Relaxed surfaces of Ba9Pd6O2 (R-3)

Miller indices refer to the conventional cell with roughly a = 9.8 Å, c = 18.4 Å. A slab's termination, or an adsorbate's site, needn't be the most stable one. Unless it was free, the lattice is the bulk crystal's, which may come from another functional.

A (0001) slab with Ba19Pd6 beyond the crystal's formula (Ba46O6Pd24), relaxed in r2SCAN:
76
Lattice="10.0419 0 0 0 17.393 0 0 0 30.2603" pbc="T T F"
Ba 8.951 3.857 7.71
Ba 7.855 14.243 7.736
Ba 2.305 6.226 7.822
Ba 8.694 8.086 7.875
Ba 3.861 11.168 7.987
O 9.952 6.01 8.227
Ba 0.732 17.29 8.809
Ba 6.769 0.699 10.182
Ba 5.838 6.058 10.369
Pd 9.498 2.44 10.55
Pd 8.315 15.237 10.544
Ba 2.636 2.822 10.567
Ba 7.198 11.143 10.646
Ba 1.211 13.733 10.596
Ba 1.507 9.312 10.782
Pd 3.835 11.548 11.04
Pd 2.796 16.84 11.029
Ba 9.907 5.671 11.103
Pd 2.893 6.283 11.051
Pd 8.165 8.26 11.094
Ba 5.041 14.533 11.146
Pd 6.965 16.385 12.847
Ba 0.057 17.339 12.817
Pd 0.741 3.162 13.012
Pd 7.323 6.515 13.107
Ba 4.915 8.764 13.084
Pd 5.669 11.936 13.181
Pd 2.414 15.046 13.153
Pd 1.872 7.687 13.291
Ba 7.347 3.23 13.657
Ba 4.16 0.643 13.815
Ba 8.621 13.505 13.931
Ba 3.628 4.801 13.993
Ba 9.095 9.452 14.122
Ba 2.35 11.832 14.16
O 5.069 2.826 14.657
O 10.014 11.662 14.874
Ba 0 5.798 15.13
Ba 5.021 14.494 15.13
O 0.028 17.326 15.387
O 4.973 8.77 15.603
Ba 0.946 2.143 16.138
Ba 7.692 17.157 16.101
Ba 6.414 6.794 16.267
Ba 1.421 15.483 16.33
Ba 5.882 10.953 16.445
Ba 2.695 8.366 16.604
Pd 8.17 3.908 16.969
Pd 7.628 13.942 17.107
Pd 4.373 17.052 17.08
Ba 5.127 2.831 17.176
Pd 2.719 5.08 17.154
Pd 9.3 8.434 17.248
Ba 9.984 11.65 17.443
Pd 3.077 12.604 17.414
Ba 5.001 14.455 19.115
Pd 6.207 0.047 19.22
Pd 1.877 3.336 19.166
Pd 7.149 5.312 19.209
Ba 0.135 5.924 19.157
Pd 7.246 12.149 19.232
Ba 8.534 2.284 19.479
Ba 2.844 0.453 19.614
Ba 7.405 8.774 19.693
Pd 0.544 9.156 19.711
Pd 1.726 13.751 19.717
Ba 8.831 15.256 19.664
Ba 4.204 5.538 19.891
Ba 3.273 10.896 20.078
Ba 9.31 11.698 21.452
O 0.09 5.586 22.034
Ba 6.181 0.427 22.274
Ba 1.348 3.51 22.385
Ba 7.737 5.37 22.438
Ba 2.187 14.745 22.525
Ba 1.091 7.738 22.551

A (0001) slab with Ba13Pd6 beyond the crystal's formula (Ba40O6Pd24), relaxed in r2SCAN:
70
Lattice="10.0419 0 0 0 17.393 0 0 0 29.6924" pbc="T T F"
Ba 4.971 8.786 8.056
Ba 0.039 17.334 8.164
Ba 5.037 2.883 9.638
Ba 10.037 11.61 9.665
Pd 5.725 6.256 9.923
Pd 7.576 0.635 10.016
Pd 1.757 1.925 10.001
Pd 2.419 9.237 9.967
Pd 6.82 10.565 9.974
Pd 0.785 14.88 10.054
Ba 2.582 6.14 10.45
Ba 8.446 7.858 10.44
Ba 9.077 3.386 10.486
Ba 4.089 12.305 10.527
Ba 7.388 14.816 10.548
Ba 3.557 16.396 10.565
O 5.02 14.493 11.232
Ba 4.981 8.737 11.903
O 5.041 2.919 12.042
O 10.021 11.578 12.078
Ba 0.031 17.368 12.055
Ba 6.426 1.023 13.04
Ba 2.675 2.71 13.018
Ba 6.02 5.094 12.995
Ba 1.36 9.638 13.031
Ba 7.679 11.308 13.049
Ba 0.935 13.718 13.072
Pd 9.203 2.747 13.708
Pd 3.094 6.623 13.712
Pd 7.775 8.05 13.708
Pd 4.176 11.365 13.791
Ba 5.02 14.484 13.824
Pd 8.13 15.302 13.784
Pd 2.772 16.797 13.79
Ba 0.004 5.816 14.065
Ba 5.017 8.679 15.628
Ba 0.001 0.01 15.868
Pd 0.845 3.129 15.901
Pd 2.249 15.09 15.903
Pd 6.933 16.585 15.908
Pd 7.287 6.445 15.984
Pd 1.927 7.871 15.981
Pd 5.859 11.747 15.984
Ba 4.086 0.776 16.62
Ba 7.384 3.186 16.644
Ba 3.661 4.856 16.661
Ba 9.042 9.4 16.697
Ba 2.346 11.784 16.674
Ba 8.637 13.471 16.652
O 5.042 2.917 17.615
O 10.022 11.575 17.65
Ba 4.99 14.52 17.637
Ba 0.04 5.757 17.79
O 0.001 0.002 18.46
Ba 1.464 15.491 19.127
Ba 7.675 17.071 19.145
Ba 0.932 2.189 19.165
Ba 2.439 8.354 19.243
Ba 5.986 11.108 19.207
Ba 6.617 6.636 19.252
Pd 4.236 17.008 19.639
Pd 8.243 3.929 19.719
Pd 2.602 5.257 19.725
Pd 3.264 12.569 19.692
Pd 7.487 13.859 19.676
Pd 9.337 8.238 19.769
Ba 5.026 2.884 20.027
Ba 10.026 11.611 20.055
Ba 4.982 14.554 21.529
Ba 0.05 5.708 21.636
